Relaxed crystal structures

LuTiSiH (P4/nmm), relaxed in r2SCAN:
{"group": "P4/nmm", "origin": 2, "cell": {"a": 3.9, "c": 7.782}, "sites": [["Lu", "2c", 0.25, 0.25, 0.3606], ["Ti", "2a", 0.75, 0.25, 0], ["Si", "2c", 0.25, 0.25, 0.7777], ["H", "2b", 0.75, 0.25, 0.5]]}

LaRhSiH (P4/nmm), relaxed in r2SCAN:
{"group": "P4/nmm", "origin": 2, "cell": {"a": 4.08, "c": 8.119}, "sites": [["La", "2c", 0.25, 0.25, 0.3322], ["Rh", "2a", 0.75, 0.25, 0], ["Si", "2c", 0.25, 0.25, 0.8478], ["H", "2b", 0.75, 0.25, 0.5]]}

CaRuSiH (P4/nmm), relaxed in r2SCAN:
{"group": "P4/nmm", "origin": 2, "cell": {"a": 4.16, "c": 7.613}, "sites": [["Ca", "2c", 0.25, 0.25, 0.3437], ["Ru", "2a", 0.75, 0.25, 0], ["Si", "2c", 0.25, 0.25, 0.8659], ["H", "2b", 0.75, 0.25, 0.5]]}

CaPtSiH (P4/nmm), relaxed in r2SCAN:
{"group": "P4/nmm", "origin": 2, "cell": {"a": 4.098, "c": 7.679}, "sites": [["Ca", "2c", 0.25, 0.25, 0.3588], ["Pt", "2a", 0.75, 0.25, 0], ["Si", "2c", 0.25, 0.25, 0.8306], ["H", "2b", 0.75, 0.25, 0.5]]}

LaMoSiH (P4/nmm), relaxed in r2SCAN:
{"group": "P4/nmm", "origin": 2, "cell": {"a": 3.939, "c": 9.095}, "sites": [["La", "2c", 0.25, 0.25, 0.338], ["Mo", "2a", 0.75, 0.25, 0], ["Si", "2c", 0.25, 0.25, 0.8182], ["H", "2b", 0.75, 0.25, 0.5]]}

LaNbSiH (P4/nmm), relaxed in r2SCAN:
{"group": "P4/nmm", "origin": 2, "cell": {"a": 4.09, "c": 8.751}, "sites": [["La", "2c", 0.25, 0.25, 0.3496], ["Nb", "2a", 0.75, 0.25, 0], ["Si", "2c", 0.25, 0.25, 0.8036], ["H", "2b", 0.75, 0.25, 0.5]]}

LaNbSiO (P4/nmm), relaxed in r2SCAN:
{"group": "P4/nmm", "origin": 2, "cell": {"a": 4.204, "c": 9.105}, "sites": [["La", "2c", 0.25, 0.25, 0.3728], ["Nb", "2a", 0.75, 0.25, 0], ["Si", "2c", 0.25, 0.25, 0.8362], ["O", "2b", 0.75, 0.25, 0.5]]}

LaZrSiH (P4/nmm), relaxed in r2SCAN:
{"group": "P4/nmm", "origin": 2, "cell": {"a": 4.283, "c": 8.643}, "sites": [["La", "2c", 0.25, 0.25, 0.3573], ["Zr", "2a", 0.75, 0.25, 0], ["Si", "2c", 0.25, 0.25, 0.7929], ["H", "2b", 0.75, 0.25, 0.5]]}

LaCuSiH (P4/nmm), relaxed in r2SCAN:
{"group": "P4/nmm", "origin": 2, "cell": {"a": 4.118, "c": 7.737}, "sites": [["La", "2c", 0.25, 0.25, 0.3269], ["Cu", "2a", 0.75, 0.25, 0], ["Si", "2c", 0.25, 0.25, 0.8433], ["H", "2b", 0.75, 0.25, 0.5]]}

LiLaSiH (P4/nmm), relaxed in r2SCAN:
{"group": "P4/nmm", "origin": 2, "cell": {"a": 4.271, "c": 7.718}, "sites": [["La", "2c", 0.25, 0.25, 0.3424], ["Li", "2a", 0.75, 0.25, 0], ["Si", "2c", 0.25, 0.25, 0.7992], ["H", "2b", 0.75, 0.25, 0.5]]}

LaAlSiH (P4/nmm), relaxed in r2SCAN:
{"group": "P4/nmm", "origin": 2, "cell": {"a": 4.109, "c": 8.346}, "sites": [["La", "2c", 0.25, 0.25, 0.3324], ["Al", "2a", 0.75, 0.25, 0], ["Si", "2c", 0.25, 0.25, 0.8188], ["H", "2b", 0.75, 0.25, 0.5]]}
